Relaxed surfaces of TaTi6Zn3Ga18 (R-3)

Miller indices refer to the conventional cell with roughly a = 14.7 Å, c = 6.8 Å. A slab's termination, or an adsorbate's site, needn't be the most stable one. Unless it was free, the lattice is the bulk crystal's, which may come from another functional.

A (0001) slab (72 Ga, 4 Ta, 24 Ti and 12 Zn atoms), relaxed in RPBE:
112
Lattice="15.0217 0 0 7.5109 13.0092 0 0 0 21.9689" pbc="T T F"
Ga 10.152 0.871 7.225
Ga 7.986 2.772 7.244
Ga 3.189 3.782 7.225
Ga 5.919 4.707 7.244
Ga 8.628 5.53 7.244
Ga 13.878 7.442 7.18
Ga 16.659 8.298 7.18
Ga 9.192 8.357 7.225
Ga 14.528 10.278 7.18
Zn 7.506 0.002 7.281
Ga 2.675 0.974 7.258
Ga 12.841 1.829 7.258
Ga 15.535 2.807 7.277
Ga 13.342 4.666 7.283
Zn 3.76 6.508 7.281
Zn 11.267 6.499 7.281
Ga 19.332 9.222 7.283
Ga 7.017 10.206 7.258
Ga 9.685 11.162 7.277
Ga 19.845 12.05 7.277
Ga 12.391 12.131 7.283
Ti 16.043 5.572 7.613
Ti 11.826 9.338 7.613
Ti 17.196 11.108 7.613
Ta 0 0 7.721
Ti 5.308 1.909 7.689
Ti 10.715 3.643 7.689
Ti 6.51 7.458 7.689
Ga 17.673 5.24 9.735
Ga 15.518 7.113 9.705
Ga 10.723 8.094 9.735
Ga 13.423 9.022 9.705
Ga 16.124 9.883 9.705
Ga 16.669 12.685 9.735
Ga 4.274 0.584 9.808
Ga 6.991 1.544 9.757
Ga 14.485 1.618 9.806
Ga 9.654 2.425 9.803
Ga 4.784 3.436 9.803
Ga 12.379 3.409 9.808
Zn 14.988 4.328 9.765
Ga 10.189 5.283 9.757
Ga 5.352 6.183 9.757
Ga 8.095 7.148 9.803
Ga 5.88 9.016 9.808
Zn 18.802 10.816 9.765
Zn 11.276 10.875 9.765
Ga 21.4 11.736 9.806
Ga 9.18 12.665 9.806
Ti 11.818 0.632 9.92
Ti 2.149 2.459 9.92
Ti 8.566 9.919 9.92
Ta 7.511 4.336 10.018
Ti 12.823 6.207 9.978
Ti 18.256 8.002 9.978
Ti 13.986 11.809 9.978
Ti 8.547 1.2 11.991
Ti 13.967 3.09 12.049
Ti 4.277 5.008 11.991
Ti 9.709 6.802 11.991
Ta 15.022 8.673 11.951
Ti 20.384 10.551 12.049
Ti 10.715 12.378 12.049
Ga 5.863 0.324 12.234
Ga 13.352 0.344 12.163
Ga 1.133 1.274 12.163
Zn 11.257 2.134 12.204
Zn 3.731 2.193 12.204
Ga 16.653 3.993 12.161
Ga 11.809 4.916 12.234
Ga 14.438 5.861 12.166
Ga 17.18 6.827 12.212
Ga 12.344 7.726 12.212
Ga 4.86 7.77 12.234
Zn 7.545 8.682 12.204
Ga 10.154 9.6 12.161
Ga 17.749 9.573 12.166
Ga 12.879 10.585 12.166
Ga 8.048 11.392 12.163
Ga 15.541 11.465 12.212
Ga 18.259 12.425 12.161
Ga 6.409 3.126 12.264
Ga 9.11 3.987 12.264
Ga 7.014 5.896 12.264
Ta 0 0 14.248
Ti 16.023 5.551 14.28
Ti 11.818 9.367 14.28
Ti 17.225 11.101 14.28
Ti 5.336 1.901 14.356
Ti 10.707 3.671 14.356
Ti 6.489 7.437 14.356
Ga 10.141 0.878 14.686
Ga 2.687 0.959 14.692
Ga 12.847 1.848 14.692
Ga 15.516 2.803 14.711
Ga 3.201 3.788 14.686
Ga 13.341 4.653 14.744
Zn 11.266 6.51 14.688
Zn 18.773 6.501 14.688
Ga 13.905 7.479 14.725
Ga 9.191 8.343 14.686
Ga 16.614 8.302 14.725
Ga 19.344 9.227 14.744
Ga 6.998 10.202 14.692
Ga 14.546 10.237 14.725
Ga 9.692 11.18 14.711
Ga 19.858 12.035 14.711
Ga 12.381 12.139 14.744
Zn 15.027 13.007 14.688
Ga 8.005 2.731 14.789
Ga 5.874 4.711 14.789
Ga 8.654 5.567 14.789

A (0001) slab with H added as an adsorbate (72 Ga, 1 H, 4 Ta, 24 Ti and 12 Zn atoms), relaxed in RPBE with the first 56 atoms held:
113
Lattice="15.0217 0 0 7.5109 13.0092 0 0 0 21.9689" pbc="T T F"
Ga 13.878 7.442 5.93
Ga 16.659 8.298 5.93
Ga 14.528 10.278 5.93
Zn 7.506 0.002 6.031
Ga 10.152 0.871 5.975
Ga 2.675 0.974 6.008
Ga 12.841 1.829 6.008
Ga 7.986 2.772 5.994
Ga 15.535 2.807 6.027
Ga 3.189 3.782 5.975
Ga 5.919 4.707 5.994
Ga 13.342 4.666 6.033
Ga 8.628 5.53 5.994
Zn 3.76 6.508 6.031
Zn 11.267 6.499 6.031
Ga 9.192 8.357 5.975
Ga 19.332 9.222 6.033
Ga 7.017 10.206 6.008
Ga 9.685 11.162 6.027
Ga 19.845 12.05 6.027
Ga 12.391 12.131 6.033
Ti 5.308 1.909 6.439
Ti 10.715 3.643 6.439
Ti 16.043 5.572 6.363
Ti 6.51 7.458 6.439
Ti 11.826 9.338 6.363
Ti 17.196 11.108 6.363
Ta 0 0 6.471
Ga 6.991 1.544 8.507
Zn 14.988 4.328 8.515
Ga 17.673 5.24 8.485
Ga 10.189 5.283 8.507
Ga 5.352 6.183 8.507
Ga 15.518 7.113 8.455
Ga 10.723 8.094 8.485
Ga 13.423 9.022 8.455
Ga 16.124 9.883 8.455
Zn 18.802 10.816 8.515
Zn 11.276 10.875 8.515
Ga 16.669 12.685 8.485
Ga 4.274 0.584 8.558
Ga 14.485 1.618 8.556
Ga 9.654 2.425 8.553
Ga 4.784 3.436 8.553
Ga 12.379 3.409 8.558
Ga 8.095 7.148 8.553
Ga 5.88 9.016 8.558
Ga 21.4 11.736 8.556
Ga 9.18 12.665 8.556
Ti 11.818 0.632 8.67
Ti 2.149 2.459 8.67
Ti 12.823 6.207 8.728
Ti 18.256 8.002 8.728
Ti 8.566 9.919 8.67
Ti 13.986 11.809 8.728
Ta 7.511 4.336 8.768
Ti 8.545 1.199 10.741
Ti 4.277 5.009 10.741
Ti 9.711 6.8 10.741
Ta 15.022 8.673 10.703
Ti 13.968 3.077 10.794
Ti 20.394 10.558 10.794
Ti 10.703 12.383 10.794
Ga 13.35 0.345 10.919
Ga 1.134 1.276 10.919
Ga 16.653 3.989 10.913
Ga 14.439 5.858 10.916
Ga 10.15 9.602 10.913
Ga 17.751 9.575 10.916
Ga 12.876 10.585 10.916
Ga 8.048 11.389 10.919
Ga 18.262 12.428 10.913
Ga 5.859 0.325 10.983
Zn 11.258 2.131 10.957
Zn 3.727 2.194 10.957
Ga 6.406 3.127 11.013
Ga 9.111 3.985 11.013
Ga 11.81 4.912 10.983
Ga 7.016 5.898 11.013
Ga 17.181 6.827 10.963
Ga 12.343 7.726 10.963
Ga 4.863 7.772 10.983
Zn 7.547 8.685 10.957
Ga 15.541 11.466 10.963
Ti 16.021 5.556 13.03
Ti 11.823 9.366 13.03
Ti 17.222 11.096 13.03
Ta 0 0 13.091
Ti 5.339 1.9 13.106
Ti 10.707 3.674 13.106
Ti 6.487 7.435 13.106
Ga 10.142 0.877 13.443
Ga 2.697 0.965 13.446
Ga 12.838 1.853 13.446
Ga 3.2 3.788 13.443
Zn 11.267 6.509 13.434
Zn 18.773 6.503 13.434
Ga 9.191 8.344 13.443
Ga 6.998 10.191 13.446
Zn 15.025 13.007 13.434
Ga 8.004 2.733 13.537
Ga 15.521 2.808 13.47
Ga 5.876 4.712 13.537
Ga 13.34 4.656 13.495
Ga 8.654 5.565 13.537
Ga 13.903 7.48 13.477
Ga 16.614 8.301 13.477
Ga 19.342 9.225 13.495
Ga 14.548 10.238 13.477
Ga 9.693 11.173 13.47
Ga 19.851 12.038 13.47
Ga 12.384 12.138 13.495
H 0 0 14.887

A (0001) slab with H added as an adsorbate (72 Ga, 1 H, 4 Ta, 24 Ti and 12 Zn atoms), relaxed in RPBE with the first 56 atoms held:
113
Lattice="15.0217 0 0 7.5109 13.0092 0 0 0 21.9689" pbc="T T F"
Ga 13.878 7.442 5.93
Ga 16.659 8.298 5.93
Ga 14.528 10.278 5.93
Zn 7.506 0.002 6.031
Ga 10.152 0.871 5.975
Ga 2.675 0.974 6.008
Ga 12.841 1.829 6.008
Ga 7.986 2.772 5.994
Ga 15.535 2.807 6.027
Ga 3.189 3.782 5.975
Ga 5.919 4.707 5.994
Ga 13.342 4.666 6.033
Ga 8.628 5.53 5.994
Zn 3.76 6.508 6.031
Zn 11.267 6.499 6.031
Ga 9.192 8.357 5.975
Ga 19.332 9.222 6.033
Ga 7.017 10.206 6.008
Ga 9.685 11.162 6.027
Ga 19.845 12.05 6.027
Ga 12.391 12.131 6.033
Ti 5.308 1.909 6.439
Ti 10.715 3.643 6.439
Ti 16.043 5.572 6.363
Ti 6.51 7.458 6.439
Ti 11.826 9.338 6.363
Ti 17.196 11.108 6.363
Ta 0 0 6.471
Ga 6.991 1.544 8.507
Zn 14.988 4.328 8.515
Ga 17.673 5.24 8.485
Ga 10.189 5.283 8.507
Ga 5.352 6.183 8.507
Ga 15.518 7.113 8.455
Ga 10.723 8.094 8.485
Ga 13.423 9.022 8.455
Ga 16.124 9.883 8.455
Zn 18.802 10.816 8.515
Zn 11.276 10.875 8.515
Ga 16.669 12.685 8.485
Ga 4.274 0.584 8.558
Ga 14.485 1.618 8.556
Ga 9.654 2.425 8.553
Ga 4.784 3.436 8.553
Ga 12.379 3.409 8.558
Ga 8.095 7.148 8.553
Ga 5.88 9.016 8.558
Ga 21.4 11.736 8.556
Ga 9.18 12.665 8.556
Ti 11.818 0.632 8.67
Ti 2.149 2.459 8.67
Ti 12.823 6.207 8.728
Ti 18.256 8.002 8.728
Ti 8.566 9.919 8.67
Ti 13.986 11.809 8.728
Ta 7.511 4.336 8.768
Ti 8.545 1.206 10.746
Ti 9.712 6.799 10.747
Ta 15.018 8.682 10.704
Ti 13.964 3.091 10.803
Ti 4.271 4.998 10.764
Ti 20.376 10.546 10.807
Ti 10.714 12.371 10.803
Ga 13.35 0.344 10.91
Ga 1.135 1.276 10.923
Zn 3.747 2.161 10.905
Ga 16.643 3.999 10.903
Ga 14.46 5.865 10.923
Ga 10.153 9.596 10.908
Ga 17.744 9.584 10.911
Ga 12.875 10.583 10.912
Ga 8.042 11.385 10.914
Ga 18.257 12.431 10.907
Ga 5.865 0.32 10.981
Zn 11.254 2.138 10.953
Ga 6.41 3.125 11.012
Ga 9.11 3.988 11.015
Ga 11.816 4.918 10.988
Ga 7.013 5.895 11.014
Ga 17.19 6.836 10.983
Ga 12.347 7.724 10.963
Ga 4.869 7.773 10.958
Zn 7.547 8.68 10.955
Ga 15.538 11.474 10.96
Ti 11.821 9.361 13.03
Ti 17.217 11.116 13.028
Ta 22.523 13.002 13.002
Ti 5.323 1.897 13.103
Ti 10.708 3.676 13.108
Ti 16.068 5.55 13.082
Ti 6.473 7.44 13.104
Ga 3.217 3.652 13.305
Zn 7.509 0.006 13.44
Ga 10.134 0.885 13.441
Ga 12.838 1.85 13.439
Zn 11.269 6.509 13.437
Zn 3.812 6.598 13.407
Ga 9.186 8.335 13.444
Ga 2.664 0.895 13.465
Ga 7.996 2.738 13.55
Ga 15.5 2.782 13.485
Ga 5.862 4.719 13.532
Ga 13.35 4.658 13.507
Ga 8.652 5.562 13.548
Ga 13.911 7.475 13.489
Ga 16.577 8.363 13.463
Ga 19.329 9.266 13.495
Ga 6.991 10.199 13.454
Ga 14.533 10.259 13.477
Ga 9.682 11.152 13.461
Ga 19.853 12.048 13.467
Ga 12.381 12.133 13.503
H 17.649 5.405 14.168

A (24-61) slab (72 Ga, 4 Ta, 24 Ti and 12 Zn atoms), relaxed in RPBE:
112
Lattice="9.8362 0 0 -4.9027 19.8852 0 0 0 21.9464" pbc="T T F"
Ga 4.093 1.375 7.205
Ga 9.033 1.367 7.221
Ga -0.821 4.265 7.247
Ga -0.863 7.109 7.208
Ga 4.15 7.122 7.195
Ga -0.858 9.949 7.225
Ga 4.163 9.941 7.231
Ga 1.649 11.351 7.214
Ga 4.136 12.841 7.226
Ga -3.263 14.215 7.246
Ga 4.127 15.667 7.203
Ga 1.658 17.152 7.205
Ga -3.269 19.79 7.204
Ga 6.549 2.863 7.303
Ga 4.085 4.216 7.272
Ga 1.626 5.685 7.281
Zn 6.556 8.541 7.268
Ga -0.771 12.818 7.289
Ga -0.75 15.682 7.256
Zn -0.791 18.468 7.297
Zn 4.11 18.468 7.291
Ti 1.623 2.823 7.614
Ti 6.539 5.67 7.604
Ti 1.697 14.203 7.599
Ti 6.566 0.074 7.688
Ta 1.654 8.529 7.71
Ti 6.572 11.427 7.672
Ti -3.255 16.984 7.683
Ga 4.911 0.015 9.75
Ga 2.469 1.442 9.72
Ga -0.014 2.913 9.749
Ga 4.899 5.624 9.741
Ga 7.377 7.086 9.72
Ga 2.442 12.785 9.734
Ga 2.44 15.66 9.72
Ga 4.903 17.045 9.742
Ga -2.438 18.491 9.727
Ga 7.44 1.49 9.795
Zn 2.479 4.265 9.766
Zn 7.405 4.259 9.758
Ga 2.497 7.035 9.797
Ga -0.035 8.545 9.803
Ga 7.358 9.914 9.768
Ga 2.467 9.987 9.81
Ga 4.904 11.356 9.777
Ga -2.385 12.825 9.781
Zn 0.012 14.221 9.754
Ga -2.366 15.591 9.775
Ga 2.507 18.476 9.765
Ti 0.021 0.013 9.913
Ti 4.903 8.505 9.92
Ti -0.017 11.358 9.91
Ti 4.944 2.81 9.967
Ti 0.017 5.735 9.965
Ta 4.942 14.209 9.96
Ti 0.021 17.091 9.978
Ta 3.276 0.012 11.986
Ti 8.235 2.862 12.036
Ti 3.314 5.716 12.027
Ti -1.636 8.485 11.981
Ti 3.274 11.41 11.98
Ti -1.64 14.208 12.033
Ti 3.294 17.014 11.968
Ga 5.75 4.233 12.136
Ga 8.252 5.675 12.144
Ga 5.72 7.185 12.15
Zn 8.206 -0.001 12.192
Ga 0.766 1.395 12.165
Ga 5.775 1.436 12.212
Ga 3.314 2.864 12.17
Ga 0.859 4.306 12.179
Ga 0.841 7.135 12.226
Ga 3.318 8.596 12.205
Zn 0.813 9.961 12.188
Zn 5.739 9.955 12.18
Ga -1.605 11.307 12.197
Ga 0.777 12.73 12.151
Ga 5.748 12.778 12.226
Ga 3.307 14.205 12.196
Ga 0.807 15.63 12.182
Ga 5.752 15.615 12.219
Ga -1.588 17.06 12.204
Ga 0.875 18.446 12.226
Ga -4.156 18.514 12.171
Ta 6.563 5.691 14.237
Ti 6.52 0.017 14.347
Ti 1.645 2.793 14.275
Ti 1.678 8.551 14.342
Ti 6.594 11.397 14.332
Ti 1.651 14.147 14.258
Ti -3.266 17.122 14.263
Ga 1.668 11.357 14.644
Zn 4.106 15.637 14.649
Ga 1.644 0.005 14.7
Ga 4.081 1.379 14.72
Ga 8.988 1.402 14.657
Ga 6.568 2.869 14.732
Ga -0.761 4.271 14.721
Ga 4.055 4.279 14.716
Zn 1.661 5.679 14.678
Ga -0.756 7.111 14.739
Ga 6.591 8.535 14.666
Ga -0.798 9.955 14.7
Ga 4.132 10.005 14.674
Ga 4.125 12.845 14.741
Ga -0.816 12.853 14.725
Ga -3.253 14.315 14.742
Zn -0.796 15.637 14.656
Ga 1.656 16.954 14.741
Ga -0.812 18.438 14.744
Ga 4.065 18.423 14.69
Ga 4.068 7.099 14.751

A (24-61) slab with H added as an adsorbate (72 Ga, 1 H, 4 Ta, 24 Ti and 12 Zn atoms), relaxed in RPBE with the first 56 atoms held:
113
Lattice="9.8362 0 0 -4.9027 19.8852 0 0 0 21.9464" pbc="T T F"
Ga 4.15 7.122 5.945
Ga 4.093 1.375 5.955
Ga 9.033 1.367 5.971
Ga 4.085 4.216 6.022
Ga -0.821 4.265 5.997
Ga 1.626 5.685 6.031
Ga -0.863 7.109 5.958
Zn 6.556 8.541 6.018
Ga -0.858 9.949 5.975
Ga 4.163 9.941 5.981
Ga 1.649 11.351 5.964
Ga -0.771 12.818 6.039
Ga 4.136 12.841 5.976
Ga -3.263 14.215 5.996
Ga -0.75 15.682 6.006
Ga 4.127 15.667 5.953
Ga 1.658 17.152 5.955
Zn -0.791 18.468 6.047
Zn 4.11 18.468 6.041
Ga -3.269 19.79 5.954
Ga 6.549 2.863 6.053
Ti 1.697 14.203 6.349
Ti 6.566 0.074 6.438
Ti 1.623 2.823 6.364
Ti 6.539 5.67 6.354
Ti 6.572 11.427 6.422
Ti -3.255 16.984 6.433
Ta 1.654 8.529 6.46
Ga 4.911 0.015 8.5
Ga 2.469 1.442 8.47
Ga 7.44 1.49 8.545
Ga -0.014 2.913 8.499
Zn 2.479 4.265 8.516
Zn 7.405 4.259 8.508
Ga 4.899 5.624 8.491
Ga 2.497 7.035 8.547
Ga 7.377 7.086 8.47
Ga 7.358 9.914 8.518
Ga 4.904 11.356 8.527
Ga -2.385 12.825 8.531
Ga 2.442 12.785 8.484
Zn 0.012 14.221 8.504
Ga -2.366 15.591 8.525
Ga 2.44 15.66 8.47
Ga 4.903 17.045 8.492
Ga -2.438 18.491 8.477
Ga 2.507 18.476 8.515
Ga -0.035 8.545 8.553
Ga 2.467 9.987 8.56
Ti 0.021 0.013 8.663
Ti 4.944 2.81 8.717
Ti 0.017 5.735 8.715
Ti 4.903 8.505 8.67
Ti -0.017 11.358 8.66
Ta 4.942 14.209 8.71
Ti 0.021 17.091 8.728
Ta 3.275 0.011 10.734
Ti -1.645 8.477 10.728
Ti 3.271 11.413 10.727
Ti 3.294 17.015 10.716
Ti 8.23 2.873 10.782
Ti 3.326 5.72 10.773
Ti -1.641 14.209 10.781
Zn 8.205 0.002 10.941
Ga 0.765 1.398 10.915
Ga 3.318 2.865 10.925
Ga 5.749 4.235 10.895
Ga 0.863 4.311 10.934
Ga 8.257 5.677 10.901
Ga 5.721 7.185 10.905
Zn 0.811 9.959 10.939
Zn 5.739 9.953 10.935
Ga -1.605 11.307 10.947
Ga 0.778 12.733 10.9
Ga 3.308 14.207 10.945
Ga 0.809 15.632 10.932
Ga -4.157 18.514 10.919
Ga 5.775 1.441 10.967
Ga 0.843 7.133 10.982
Ga 3.322 8.596 10.961
Ga 5.749 12.776 10.975
Ga 5.754 15.615 10.969
Ga -1.587 17.06 10.953
Ga 0.875 18.451 10.975
Ti 1.649 2.792 13.027
Ti 1.656 14.149 13.007
Ti -3.263 17.122 13.011
Ti 6.524 0.015 13.098
Ta 6.573 5.695 13.076
Ti 1.682 8.556 13.097
Ti 6.598 11.402 13.085
Ga 1.647 0.003 13.449
Ga 8.99 1.401 13.407
Zn 1.666 5.678 13.444
Ga 6.588 8.546 13.424
Ga -0.797 9.959 13.448
Ga 4.135 10.009 13.432
Ga 1.671 11.361 13.394
Zn -0.792 15.639 13.406
Zn 4.11 15.638 13.405
Ga 4.07 18.422 13.433
Ga 4.084 1.375 13.462
Ga 6.566 2.86 13.493
Ga -0.748 4.267 13.467
Ga 4.056 4.27 13.472
Ga -0.745 7.117 13.491
Ga 4.068 7.111 13.498
Ga 4.13 12.848 13.485
Ga -0.813 12.858 13.474
Ga -3.249 14.319 13.497
Ga 1.66 16.953 13.495
Ga -0.809 18.436 13.489
H 6.605 5.701 14.87

A (24-61) slab with H added as an adsorbate (72 Ga, 1 H, 4 Ta, 24 Ti and 12 Zn atoms), relaxed in RPBE with the first 56 atoms held:
113
Lattice="9.8362 0 0 -4.9027 19.8852 0 0 0 21.9464" pbc="T T F"
Ga 4.15 7.122 5.945
Ga 4.093 1.375 5.955
Ga 9.033 1.367 5.971
Ga 4.085 4.216 6.022
Ga -0.821 4.265 5.997
Ga 1.626 5.685 6.031
Ga -0.863 7.109 5.958
Zn 6.556 8.541 6.018
Ga -0.858 9.949 5.975
Ga 4.163 9.941 5.981
Ga 1.649 11.351 5.964
Ga -0.771 12.818 6.039
Ga 4.136 12.841 5.976
Ga -3.263 14.215 5.996
Ga -0.75 15.682 6.006
Ga 4.127 15.667 5.953
Ga 1.658 17.152 5.955
Zn -0.791 18.468 6.047
Zn 4.11 18.468 6.041
Ga -3.269 19.79 5.954
Ga 6.549 2.863 6.053
Ti 1.697 14.203 6.349
Ti 6.566 0.074 6.438
Ti 1.623 2.823 6.364
Ti 6.539 5.67 6.354
Ti 6.572 11.427 6.422
Ti -3.255 16.984 6.433
Ta 1.654 8.529 6.46
Ga 4.911 0.015 8.5
Ga 2.469 1.442 8.47
Ga 7.44 1.49 8.545
Ga -0.014 2.913 8.499
Zn 2.479 4.265 8.516
Zn 7.405 4.259 8.508
Ga 4.899 5.624 8.491
Ga 2.497 7.035 8.547
Ga 7.377 7.086 8.47
Ga 7.358 9.914 8.518
Ga 4.904 11.356 8.527
Ga -2.385 12.825 8.531
Ga 2.442 12.785 8.484
Zn 0.012 14.221 8.504
Ga -2.366 15.591 8.525
Ga 2.44 15.66 8.47
Ga 4.903 17.045 8.492
Ga -2.438 18.491 8.477
Ga 2.507 18.476 8.515
Ga -0.035 8.545 8.553
Ga 2.467 9.987 8.56
Ti 0.021 0.013 8.663
Ti 4.944 2.81 8.717
Ti 0.017 5.735 8.715
Ti 4.903 8.505 8.67
Ti -0.017 11.358 8.66
Ta 4.942 14.209 8.71
Ti 0.021 17.091 8.728
Ta 3.28 0.009 10.744
Ti -1.638 8.481 10.731
Ti 3.271 11.412 10.736
Ti 3.302 17.022 10.717
Ti 8.236 2.867 10.788
Ti 3.314 5.718 10.779
Ti -1.637 14.196 10.798
Zn 8.209 0.008 10.936
Ga 0.77 1.398 10.915
Ga 3.314 2.867 10.917
Ga 5.75 4.236 10.885
Ga 0.861 4.308 10.928
Ga 8.253 5.675 10.892
Ga 5.72 7.185 10.9
Zn 0.808 9.967 10.946
Zn 5.736 9.953 10.926
Ga -1.625 11.286 10.909
Ga 0.784 12.736 10.898
Ga -1.601 17.067 10.923
Ga -4.154 18.519 10.916
Ga 5.778 1.442 10.96
Ga 0.842 7.135 10.974
Ga 3.316 8.595 10.951
Ga 5.738 12.779 10.98
Ga 3.289 14.213 10.956
Ga 0.799 15.643 10.954
Ga 5.753 15.613 10.97
Ga 0.881 18.458 10.968
Ti 1.652 2.798 13.025
Ta 6.567 5.689 12.987
Ti -3.256 17.125 13.01
Ti 6.531 0.035 13.094
Ti 1.687 8.544 13.093
Ti 6.599 11.39 13.079
Ti 1.608 14.16 13.059
Ga 8.995 1.41 13.404
Zn 1.664 5.674 13.438
Ga 6.589 8.524 13.433
Ga -0.788 9.889 13.444
Ga 4.136 9.996 13.42
Ga 1.681 11.34 13.42
Ga -0.847 12.718 13.369
Zn 4.098 15.633 13.398
Zn -0.845 15.761 13.371
Ga 4.091 18.447 13.428
Ga 1.652 0.015 13.464
Ga 4.088 1.401 13.467
Ga 6.573 2.874 13.49
Ga -0.757 4.266 13.468
Ga 4.057 4.285 13.468
Ga -0.754 7.087 13.488
Ga 4.069 7.094 13.494
Ga 4.12 12.854 13.51
Ga -3.244 14.324 13.488
Ga 1.712 17.026 13.481
Ga -0.796 18.483 13.493
H 0.051 14.388 14.163
